Relaxed structures from a DFT study of these cases:
- Ti on Zn's site with added H near the interface of amorphous HfO2 on amorphous InGaZn4O7
- Ti on Zn's site near the interface of amorphous HfO2 on amorphous InGaZn4O7

They can include metastable forms and reference structures, such as a clean host or a free molecule. Learned potentials proposed many of the starting structures, and made any amorphous part.

A periodic cell (Ga11HHf40In11O157TiZn43, charge +1), relaxed in r2SCAN:
264
Lattice="11 0 0 0 11 0 0 0 26.5684" pbc="T T T"
O 4.387 8.608 0.135
O 10.947 7.111 0.559
O 2.946 6.467 0.652
In 1.463 2.515 0.843
O 6.768 8.963 0.91
O 9.705 9.489 0.881
Zn 0.137 10.786 1.039
Zn 7.321 7.099 1.102
O 6.156 5.541 1.315
Zn 5.883 1.785 1.438
Zn 2.839 8.362 1.422
O 1.286 4.477 1.476
O 1.849 9.964 1.455
O 5.153 10.97 1.527
In 7.976 10.509 1.584
O 10.844 1.569 2.016
Zn 4.406 6.005 1.964
Zn 3.307 0.05 2.154
Zn 10.15 7.921 2.174
O 7.785 1.44 2.306
O 2.606 1.851 2.478
Zn 5.518 9.136 2.483
O 5.383 3.229 2.597
Ga 9.286 2.364 2.749
O 8.886 4.128 2.653
Zn 6.909 4.354 2.681
O 8.404 7.25 2.779
O 4.216 7.803 2.859
Zn 1.451 5.175 3.221
O 3.431 5.422 3.613
O 7.014 9.953 3.576
Zn 0.966 1.834 3.713
In 3.709 3.209 3.737
O 0.085 6.498 3.66
O 10.225 9.168 3.915
O 3.947 10.578 4.023
In 9.025 5.696 4.106
Zn 5.749 0.209 4.398
O 1.694 3.519 4.443
Zn 8.161 8.655 4.406
O 9.937 1.887 4.496
O 7.076 4.869 4.608
Ga 3.603 7.066 4.569
O 2.157 8.348 4.569
Zn 10.091 10.951 4.663
Ga 0.373 7.949 4.77
O 4.99 2.052 5.044
O 1.234 0.295 5.103
Ga 2.694 10.024 5.175
Zn 6.329 3.359 5.454
O 8.229 7.19 5.66
O 5.005 7.4 5.708
Zn 1.016 4.671 5.911
O 10.016 4.952 5.868
Zn 6.48 6.153 6.037
Zn 9.528 3.053 6.086
O 8.845 10.453 6.067
O 2.32 6.08 6.272
O 5.956 10.834 6.41
O 0.042 7.948 6.58
Ga 1.143 1.331 6.657
O 7.736 2.43 6.731
Zn 4.621 1.299 6.772
Zn 5.28 8.975 6.804
Ga 7.633 0.518 6.936
O 0.412 2.976 6.931
O 5.36 4.543 6.857
O 3.221 9.474 6.903
In 9.431 6.551 7.299
Zn 10.107 9.585 7.264
O 2.807 1.127 7.447
Zn 3.696 5.296 7.435
Zn 1.964 7.63 7.556
O 0.1 0.258 7.748
O 7.643 5.526 8.014
In 6.597 3.67 8.391
O 6.21 8.328 8.422
O 5.224 2.071 8.472
Ga 2.64 10.436 8.495
O 9.239 8.411 8.65
Zn 0.642 3.896 8.698
O 10.727 5.63 8.743
O 7.694 0.27 8.753
O 3.48 6.806 8.822
O 2.597 4.097 8.861
O 1.435 9.039 8.887
Zn 3.308 2.321 9.203
Ga 0.256 0.933 9.468
O 4.251 10.352 9.526
Zn 5.773 0.612 9.579
In 6.698 6.474 9.605
Zn 4.495 8.356 9.609
O 10.711 2.612 9.833
In 7.549 9.35 9.825
O 2.035 0.702 9.913
O 5.365 4.877 10.048
In 10.715 8.916 10.082
Zn 8.278 1.349 10.441
O 7.388 3.116 10.395
In 3.327 5.417 10.415
O 10.126 10.892 10.421
Ga 10.261 5.877 10.466
H 3.243 8.498 10.777
O 8.435 6.126 10.877
O 6.032 7.961 10.932
O 4.07 2.121 11.036
O 0.543 7.196 11.029
O 6.881 0.013 11.107
Zn 5.606 3.33 11.365
O 8.918 8.856 11.445
In 3.442 10.982 11.517
Zn 8.397 4.268 11.647
O 10.429 4.571 11.74
Zn 10.772 2.63 11.793
Ti 2.006 7.958 11.953
O 2.256 4.604 12.054
O 1.702 9.715 12.129
Zn 9.426 10.612 12.249
O 9.089 1.602 12.301
O 3.681 6.825 12.27
Zn 2.735 2.663 12.404
Zn 8.301 7.38 12.551
O 4.767 9.759 12.64
Ga 5.158 7.942 12.658
O 1.008 1.845 13.018
Zn 6.434 10.787 12.983
Zn 0.547 5.442 13.127
O 5.166 4.005 13.152
O 3.7 0.956 13.454
O 6.574 7.018 13.457
O 8.199 4.112 13.568
Zn 3.52 5.149 13.583
O 1.471 7.266 13.61
O 6.561 1.624 13.798
O 9.64 6.656 13.825
Zn 1.043 10.954 13.823
Ga 8.295 2.279 13.885
O 10.247 9.992 13.859
Zn 6.488 5.071 14.009
O 7.251 9.579 14.283
O 2.973 3.243 14.383
Zn 10.752 8.156 14.352
Zn 4.091 10.292 14.618
Hf 4.822 2.257 14.672
O 10.959 4.317 14.665
O 4.554 8.239 14.73
Hf 1.174 2.756 15.025
O 2.182 9.77 14.957
O 9.345 1.514 15.189
Hf 9.29 5.296 15.371
O 3.088 5.791 15.4
Hf 8.803 10.306 15.406
Hf 2.601 7.753 15.451
O 7.291 5.898 15.633
Hf 6.551 7.85 15.556
O 1.015 0.935 15.683
O 4.795 0.702 16.014
O 5.135 3.799 16.004
O 0.657 7.716 16.075
O 8.528 8.32 16.123
O 8.244 3.756 16.216
O 7.591 0.427 16.572
O 10.394 9.908 16.551
O 1.871 3.381 16.832
Hf 1.395 10.35 16.95
O 5.364 6.563 17
O 5.913 9.099 17.033
Hf 3.422 4.701 17.107
Hf 8.775 2.067 17.224
O 9.808 6.001 17.168
O 2.914 8.783 17.198
Hf 6.623 4.692 17.384
Hf 10.203 7.998 17.497
Hf 5.87 0.079 17.68
O 2.034 0.766 18.142
O 10.25 3.49 18.083
Hf 4.496 7.923 18.208
O 10.196 0.975 18.261
O 7.259 2.842 18.31
O 2.994 6.255 18.33
Hf 0.928 2.341 18.543
O 4.896 4.26 18.484
O 0.44 9.371 18.629
O 7.668 5.795 18.742
O 8.815 8.656 18.915
O 7.488 0.269 19.031
O 4.722 9.897 18.958
O 5.111 1.5 19.216
Hf 9.55 5.109 19.204
O 2.307 3.819 19.259
O 0.282 6.841 19.293
Hf 9.355 10.609 19.585
O 5.647 7.43 19.837
Hf 4.188 3.238 20.091
Hf 1.83 5.676 20.114
Hf 7.198 1.986 20.324
Hf 7.676 7.713 20.302
O 8.639 3.637 20.381
Hf 1.089 8.786 20.408
O 0.615 2.002 20.522
O 2.749 7.571 20.645
O 2.399 10.324 20.592
Hf 4.358 10.978 20.563
O 10.935 4.68 20.747
O 8.982 1.131 20.839
O 8.972 6.404 20.937
O 5.897 3.422 21.109
O 10.873 10.344 21.051
O 3.336 1.68 21.183
O 3.58 5.007 21.205
O 8.349 9.517 21.282
O 6.159 0.524 21.444
Hf 9.998 2.748 21.585
Hf 4.694 7.365 21.682
Hf 1.582 0.738 21.856
O 4.713 9.439 21.884
O 10.954 7.969 22.064
O 6.713 7.982 22.166
O 1.403 5.923 22.32
Hf 10.202 5.901 22.49
O 7.86 2.533 22.667
O 5.75 5.879 22.655
Hf 6.586 10.036 22.726
O 1.721 3.219 22.935
Hf 9.899 9.862 22.865
O 10.829 1.148 22.952
Hf 6.539 4.061 22.98
O 1.595 9.714 23.015
Hf 2.94 4.649 23.146
O 10.299 3.943 23.217
O 8.275 5.48 23.446
O 3.576 7.298 23.372
Hf 1.542 7.695 23.468
O 4.619 3.47 23.63
O 8.284 10.88 23.557
O 2.367 0.976 23.791
O 8.844 8.254 23.781
Hf 7.106 7.071 24.1
O 5.722 0.584 24.233
Hf 0.528 2.464 24.496
O 10.957 6.715 24.484
O 6.053 8.883 24.508
Hf 7.755 1.496 24.659
O 2.451 5.675 24.849
O 10.762 9.685 24.766
Hf 4.059 1.875 24.859
Zn 9.131 4.136 24.913
O 7.175 3.566 24.975
Hf 1.832 10.422 25.019
O 9.539 2.089 25.116
O 5.597 6.105 25.259
O 2.135 8.402 25.291
Hf 3.911 7.152 25.473
O 2.392 2.917 25.575
O 10.979 4.1 25.749
Hf 9.844 8.094 25.652
O 3.658 0.021 25.774
O 8.183 6.996 25.915
O 0.812 0.886 26.052
Hf 5.553 10.177 26.064
O 7.28 0.379 26.317
Zn 5.898 4.39 26.267
O 5.101 2.595 26.387
Hf 1.087 5.642 26.403

A periodic cell (Ga11HHf40In11O157TiZn43, charge +1), relaxed in r2SCAN:
264
Lattice="11 0 0 0 11 0 0 0 26.5684" pbc="T T T"
O 4.403 8.607 0.101
O 2.961 6.465 0.633
O 10.953 7.12 0.558
In 1.487 2.533 0.848
O 6.768 8.973 0.928
O 9.716 9.495 0.905
Zn 7.332 7.115 1.118
Zn 0.137 10.806 1.052
O 6.169 5.554 1.316
Zn 2.868 8.373 1.412
O 1.879 9.985 1.363
Zn 5.887 1.806 1.462
O 1.289 4.494 1.473
O 5.175 10.984 1.52
In 7.981 10.519 1.595
O 10.857 1.587 2.021
Zn 4.414 6.009 1.968
Zn 3.321 0.066 2.129
Zn 10.161 7.92 2.195
O 7.794 1.456 2.296
O 2.622 1.863 2.479
Zn 5.525 9.156 2.513
O 5.39 3.256 2.611
O 8.9 4.14 2.669
Zn 6.923 4.376 2.699
Ga 9.293 2.374 2.764
O 8.413 7.252 2.793
O 4.22 7.811 2.849
Zn 1.454 5.184 3.228
O 3.436 5.431 3.612
O 7.032 9.965 3.596
Zn 0.97 1.846 3.719
O 0.092 6.514 3.667
In 3.72 3.218 3.759
O 10.228 9.18 3.945
O 3.961 10.574 3.994
In 9.042 5.702 4.138
Zn 5.754 0.208 4.429
O 1.7 3.531 4.45
Zn 8.17 8.649 4.416
O 9.933 1.891 4.51
O 2.162 8.358 4.546
O 7.095 4.873 4.626
Ga 3.609 7.071 4.58
Zn 10.085 10.955 4.72
Ga 0.381 7.957 4.798
O 1.251 0.319 5.093
O 5.003 2.049 5.053
Ga 2.701 10.035 5.152
Zn 6.352 3.352 5.467
O 8.258 7.201 5.683
O 5.035 7.411 5.696
Zn 1.03 4.686 5.934
O 10.031 4.964 5.897
Zn 9.531 3.064 6.11
Zn 6.508 6.153 6.072
O 8.881 10.472 6.16
O 2.349 6.094 6.268
O 5.958 10.833 6.43
O 0.077 7.95 6.605
Ga 1.167 1.354 6.651
Zn 4.641 1.311 6.797
O 7.741 2.426 6.765
O 5.373 4.513 6.85
Zn 5.28 8.961 6.841
O 0.416 2.981 6.946
O 3.205 9.498 6.882
Ga 7.628 0.514 6.99
In 9.447 6.58 7.349
Zn 10.14 9.562 7.349
Zn 3.747 5.332 7.424
O 2.823 1.162 7.452
Zn 2.038 7.657 7.573
O 0.211 0.205 7.754
O 7.618 5.546 8.006
In 6.586 3.671 8.417
O 6.294 8.375 8.436
O 5.2 2.076 8.515
Ga 2.577 10.454 8.466
Zn 0.638 3.932 8.723
O 3.705 6.9 8.708
O 7.617 0.284 8.813
O 10.72 5.65 8.786
O 9.332 8.417 8.753
O 2.599 4.158 8.873
O 1.5 8.996 8.969
Zn 3.285 2.364 9.195
Ga 0.193 0.936 9.457
O 4.172 10.34 9.517
Zn 5.695 0.592 9.625
In 6.639 6.493 9.593
Zn 4.54 8.428 9.632
O 10.695 2.624 9.802
O 1.983 0.735 9.9
In 7.603 9.362 9.852
O 5.326 4.873 10.051
In 10.806 8.965 10.274
O 7.331 3.091 10.425
In 3.279 5.524 10.405
O 10.005 10.932 10.387
Zn 8.193 1.321 10.505
Ga 10.199 5.929 10.498
H 2.24 7.082 10.481
O 8.35 6.123 10.881
O 6.028 7.982 10.963
O 4.003 2.093 11.069
O 6.74 10.989 11.181
O 0.227 7.218 11.343
Zn 5.534 3.348 11.361
O 8.845 8.915 11.513
In 3.267 10.953 11.491
Zn 8.35 4.259 11.628
O 10.342 4.524 11.701
Zn 10.734 2.61 11.76
O 3.733 8.936 11.867
O 1.346 9.668 11.941
Ti 2.092 7.91 12.001
O 2.143 4.561 12.068
Zn 2.597 2.695 12.236
O 9.071 1.601 12.344
O 3.775 6.527 12.348
Zn 9.364 10.63 12.28
Zn 8.298 7.376 12.529
Ga 5.088 7.802 12.632
O 1.012 1.712 12.922
Zn 0.51 5.411 13.042
Zn 6.305 10.927 13.062
O 5.189 3.933 13.202
O 4.338 0.426 13.313
O 6.582 7.013 13.466
O 8.218 4.139 13.572
Zn 3.491 5 13.583
O 1.502 7.211 13.622
Zn 0.972 10.81 13.711
O 9.607 6.644 13.848
O 10.17 9.95 13.896
O 6.674 1.683 13.968
Ga 8.382 2.325 13.954
Zn 6.497 5.077 13.982
O 3.009 2.882 14.234
Zn 10.759 8.115 14.293
O 7.144 9.643 14.292
O 10.962 4.234 14.605
O 4.556 8.299 14.563
Hf 4.902 2.261 14.716
O 2.174 9.706 14.866
Zn 4.085 10.249 14.87
Hf 1.159 2.637 14.963
O 9.429 1.535 15.246
Hf 9.297 5.239 15.31
O 3.047 5.686 15.391
Hf 2.613 7.673 15.41
Hf 8.762 10.291 15.423
Hf 6.555 7.851 15.519
O 1.014 0.825 15.595
O 7.291 5.888 15.634
O 5.106 3.769 16.032
O 4.743 0.73 16.086
O 0.685 7.78 16.064
O 8.484 8.334 16.109
O 8.212 3.728 16.204
O 7.578 0.461 16.575
O 10.336 9.907 16.62
O 1.892 3.285 16.738
O 5.336 6.604 16.934
Hf 1.369 10.268 16.883
O 5.873 9.127 16.983
O 9.803 5.986 17.089
O 2.982 8.793 17.093
Hf 8.776 2.07 17.249
Hf 3.385 4.661 17.151
Hf 6.641 4.713 17.377
Hf 10.204 7.957 17.494
Hf 5.869 0.093 17.697
O 1.991 0.696 18.083
O 10.275 3.488 18.065
Hf 4.502 7.936 18.183
O 10.201 0.977 18.288
O 7.275 2.89 18.339
O 2.973 6.283 18.301
Hf 0.936 2.296 18.506
O 4.911 4.31 18.489
O 0.546 9.245 18.607
O 7.696 5.832 18.719
O 8.84 8.659 18.915
O 7.495 0.311 19.037
O 4.736 9.901 18.974
O 2.333 3.84 19.146
O 5.112 1.517 19.209
Hf 9.59 5.117 19.171
O 0.202 6.704 19.193
Hf 9.332 10.622 19.602
O 5.649 7.427 19.82
Hf 4.205 3.26 20.083
Hf 1.809 5.677 20.087
Hf 7.687 7.698 20.285
Hf 7.223 2.03 20.352
O 8.668 3.658 20.394
Hf 1.139 8.863 20.438
O 0.657 2.018 20.498
Hf 4.391 0.01 20.574
O 2.735 7.565 20.638
O 2.428 10.374 20.627
O 10.962 4.668 20.742
O 9 1.157 20.851
O 8.979 6.4 20.935
O 10.878 10.377 21.034
O 5.901 3.457 21.105
O 3.366 1.716 21.189
O 3.53 4.963 21.196
O 8.354 9.53 21.274
O 6.182 0.545 21.448
Hf 10.044 2.772 21.569
Hf 4.708 7.389 21.676
Hf 1.608 0.797 21.886
O 4.741 9.455 21.877
O 10.973 7.973 22.035
O 6.732 7.982 22.15
O 1.398 5.916 22.318
Hf 10.197 5.915 22.493
O 5.738 5.894 22.631
O 7.83 2.549 22.662
Hf 6.629 10.036 22.707
O 1.686 3.16 22.899
Hf 9.941 9.878 22.874
O 10.838 1.158 22.954
Hf 6.527 4.082 22.994
O 1.548 9.726 23.018
Hf 2.896 4.607 23.134
O 10.291 3.96 23.213
O 3.586 7.342 23.362
O 8.268 5.494 23.452
Hf 1.551 7.692 23.46
O 8.311 10.897 23.544
O 4.603 3.479 23.627
O 2.405 0.958 23.806
O 8.87 8.267 23.77
Hf 7.121 7.094 24.104
O 5.733 0.612 24.24
Hf 0.506 2.467 24.518
O 10.958 6.733 24.477
O 6.095 8.913 24.492
Hf 7.751 1.501 24.651
O 2.444 5.685 24.816
O 10.757 9.72 24.794
Hf 4.077 1.881 24.874
Zn 9.123 4.151 24.913
O 7.174 3.574 24.981
O 9.534 2.105 25.121
Hf 1.844 10.425 25.05
O 5.613 6.111 25.241
O 2.132 8.4 25.286
Hf 3.917 7.146 25.457
O 2.387 2.943 25.554
O 10.973 4.123 25.74
Hf 9.855 8.114 25.662
O 3.675 0.035 25.792
O 8.185 7.03 25.918
O 0.819 0.911 26.056
Hf 5.571 10.185 26.067
O 7.308 0.37 26.305
Zn 5.911 4.403 26.281
O 5.099 2.613 26.406
Hf 1.095 5.655 26.399

A periodic cell (Ga11HHf40In11O157TiZn43, charge +1), relaxed in r2SCAN:
264
Lattice="11 0 0 0 11 0 0 0 26.5684" pbc="T T T"
O 4.383 8.613 0.13
O 2.945 6.469 0.648
O 10.949 7.112 0.558
In 1.477 2.513 0.842
O 6.767 8.963 0.91
O 9.709 9.489 0.885
Zn 0.141 10.787 1.043
Zn 7.33 7.103 1.106
O 6.168 5.543 1.314
Zn 5.9 1.788 1.429
Zn 2.839 8.363 1.425
O 1.291 4.473 1.473
O 1.851 9.966 1.464
O 5.164 10.974 1.527
In 7.98 10.508 1.583
Zn 4.416 6.01 1.95
O 10.862 1.568 2.019
Zn 3.317 0.049 2.147
Zn 10.165 7.923 2.176
O 7.801 1.436 2.312
O 2.626 1.853 2.473
Zn 5.522 9.138 2.489
O 5.421 3.223 2.606
O 8.914 4.129 2.646
Ga 9.303 2.364 2.749
Zn 6.938 4.364 2.674
O 8.421 7.244 2.778
O 4.219 7.801 2.849
Zn 1.47 5.168 3.219
O 3.452 5.411 3.593
O 7.03 9.946 3.577
Zn 0.984 1.834 3.714
In 3.733 3.207 3.727
O 0.108 6.498 3.656
O 10.244 9.166 3.916
O 3.974 10.571 4.012
In 9.06 5.692 4.109
Zn 5.774 0.224 4.38
O 1.717 3.514 4.444
Zn 8.181 8.64 4.391
O 9.953 1.888 4.495
O 7.116 4.864 4.604
Ga 3.615 7.053 4.56
O 2.177 8.351 4.564
Zn 10.112 10.95 4.662
Ga 0.394 7.947 4.77
O 5.01 2.043 5.033
O 1.256 0.3 5.102
Ga 2.716 10.028 5.164
Zn 6.364 3.341 5.422
O 8.272 7.189 5.658
O 5.05 7.388 5.666
Zn 1.04 4.659 5.913
O 10.047 4.954 5.882
Zn 6.526 6.142 6.042
Zn 9.548 3.055 6.085
O 8.89 10.467 6.087
O 2.358 6.076 6.215
O 5.991 10.843 6.398
O 0.085 7.941 6.58
Ga 1.17 1.327 6.663
O 7.756 2.433 6.728
Zn 5.349 8.975 6.72
Zn 4.64 1.294 6.763
O 5.395 4.499 6.822
Ga 7.664 0.525 6.941
O 0.42 2.961 6.941
O 3.252 9.488 6.89
In 9.458 6.561 7.316
Zn 10.14 9.569 7.27
Zn 3.752 5.298 7.351
O 2.834 1.126 7.452
Zn 2.062 7.649 7.503
O 0.191 0.203 7.772
O 7.638 5.532 7.997
O 6.353 8.362 8.326
In 6.606 3.657 8.377
O 5.23 2.048 8.476
Ga 2.627 10.427 8.496
O 3.69 6.871 8.626
Zn 0.626 3.91 8.709
O 9.305 8.413 8.67
O 7.734 0.3 8.76
O 2.596 4.114 8.798
O 10.703 5.635 8.796
O 1.52 8.964 8.917
Zn 3.306 2.346 9.189
Zn 4.61 8.375 9.383
Ga 0.273 0.926 9.48
Zn 5.733 0.595 9.596
In 6.673 6.472 9.587
O 4.218 10.265 9.57
O 10.71 2.598 9.828
In 7.587 9.374 9.791
O 2.058 0.708 9.912
O 5.313 4.894 10.031
In 10.784 8.909 10.11
In 3.274 5.487 10.311
Zn 8.233 1.38 10.447
O 7.352 3.141 10.39
H 2.002 6.79 10.373
Ga 10.173 5.898 10.503
O 10.209 10.862 10.473
O 5.962 8 10.846
O 8.341 6.112 10.902
O 4.05 2.131 11.031
O 6.85 0.049 11.089
Zn 5.554 3.376 11.347
O 0.113 7.273 11.337
In 3.437 0.001 11.537
O 8.801 8.917 11.459
Zn 8.348 4.262 11.666
O 10.377 4.535 11.733
Zn 10.746 2.608 11.792
Ti 1.958 7.687 11.935
O 1.946 9.451 11.858
O 2.279 4.635 12.094
O 3.707 6.963 12.212
Zn 9.384 10.61 12.248
O 9.06 1.599 12.299
Zn 2.719 2.687 12.411
Zn 8.301 7.407 12.544
Ga 5.191 8.014 12.616
O 4.803 9.813 12.639
O 0.991 1.848 13.037
Zn 6.463 10.815 12.976
Zn 0.511 5.376 13.107
O 5.162 4.022 13.157
O 6.551 7.052 13.44
O 3.678 0.981 13.46
O 8.179 4.117 13.586
Zn 3.522 5.133 13.59
O 1.411 7.166 13.626
O 6.554 1.633 13.816
O 10.256 9.992 13.848
Zn 0.962 0.035 13.92
Ga 8.284 2.288 13.896
O 9.557 6.671 13.869
Zn 6.477 5.104 14.004
Zn 10.731 8.137 14.327
O 7.251 9.598 14.292
O 2.969 3.251 14.408
Zn 4.079 10.311 14.605
Hf 4.817 2.267 14.685
O 10.933 4.315 14.677
O 4.551 8.292 14.749
O 2.14 9.794 14.894
Hf 1.176 2.793 15.063
O 9.339 1.519 15.191
Hf 9.264 5.304 15.375
O 3.11 5.83 15.379
Hf 2.592 7.786 15.403
Hf 8.802 10.317 15.417
O 7.265 5.919 15.635
Hf 6.542 7.877 15.55
O 1.005 0.979 15.739
O 4.782 0.71 16.02
O 5.132 3.813 16.007
O 0.656 7.744 16.067
O 8.517 8.348 16.143
O 8.214 3.764 16.224
O 7.588 0.432 16.586
O 10.398 9.932 16.559
O 1.874 3.428 16.855
O 5.336 6.559 17.007
Hf 1.397 10.351 16.966
Hf 3.433 4.75 17.1
O 5.914 9.101 17.051
Hf 8.764 2.081 17.231
O 9.792 6.015 17.166
O 2.917 8.804 17.154
Hf 6.612 4.705 17.389
Hf 10.203 8.006 17.492
Hf 5.857 0.085 17.686
O 10.242 3.502 18.08
O 2.022 0.771 18.164
Hf 4.479 7.933 18.202
O 10.174 0.985 18.281
O 7.246 2.845 18.317
O 2.98 6.277 18.342
O 4.88 4.272 18.487
Hf 0.916 2.352 18.555
O 0.473 9.351 18.619
O 7.658 5.812 18.747
O 8.828 8.663 18.929
O 7.46 0.268 19.048
O 4.688 9.911 18.953
O 5.097 1.51 19.222
Hf 9.546 5.128 19.206
O 2.282 3.824 19.294
O 0.253 6.819 19.287
Hf 9.326 10.622 19.597
O 5.628 7.443 19.832
Hf 4.171 3.248 20.093
Hf 1.806 5.679 20.13
Hf 7.179 1.998 20.33
Hf 7.663 7.716 20.297
O 8.627 3.645 20.38
Hf 1.08 8.802 20.421
O 0.592 2.009 20.527
O 2.386 10.336 20.609
Hf 4.345 10.988 20.567
O 2.723 7.577 20.667
O 10.915 4.686 20.76
O 8.959 1.139 20.853
O 8.954 6.411 20.944
O 10.852 10.351 21.05
O 5.881 3.433 21.114
O 3.324 1.691 21.185
O 3.571 5.02 21.217
O 8.326 9.526 21.288
O 6.141 0.537 21.455
Hf 9.977 2.758 21.592
Hf 4.683 7.362 21.682
Hf 1.569 0.758 21.863
O 4.708 9.44 21.877
O 10.943 7.968 22.063
O 6.704 7.979 22.163
O 1.39 5.917 22.327
Hf 10.184 5.909 22.498
O 7.85 2.544 22.672
O 5.74 5.884 22.663
Hf 6.582 10.035 22.717
O 1.702 3.204 22.926
Hf 9.895 9.867 22.873
O 10.817 1.149 22.962
Hf 6.524 4.066 22.986
O 1.563 9.718 23.015
Hf 2.919 4.636 23.149
O 10.286 3.948 23.227
O 3.571 7.317 23.375
O 8.263 5.483 23.452
Hf 1.537 7.695 23.465
O 4.606 3.471 23.632
O 8.276 10.882 23.561
O 2.374 0.969 23.789
O 8.841 8.254 23.78
Hf 7.098 7.078 24.103
O 5.713 0.594 24.244
Hf 0.509 2.471 24.503
O 10.951 6.72 24.485
O 6.054 8.893 24.506
Hf 7.745 1.498 24.66
O 2.443 5.68 24.843
O 10.748 9.697 24.776
Hf 4.055 1.874 24.863
Zn 9.116 4.143 24.922
O 7.162 3.568 24.98
Hf 1.823 10.426 25.017
O 9.526 2.094 25.127
O 5.591 6.112 25.264
O 2.125 8.407 25.289
Hf 3.904 7.157 25.471
O 2.379 2.928 25.562
Hf 9.842 8.096 25.654
O 3.649 0.025 25.785
O 10.965 4.108 25.752
O 8.181 6.998 25.915
O 0.809 0.892 26.053
Hf 5.548 10.181 26.065
O 7.273 0.39 26.323
Zn 5.89 4.394 26.27
O 5.081 2.605 26.398
Hf 1.085 5.641 26.404
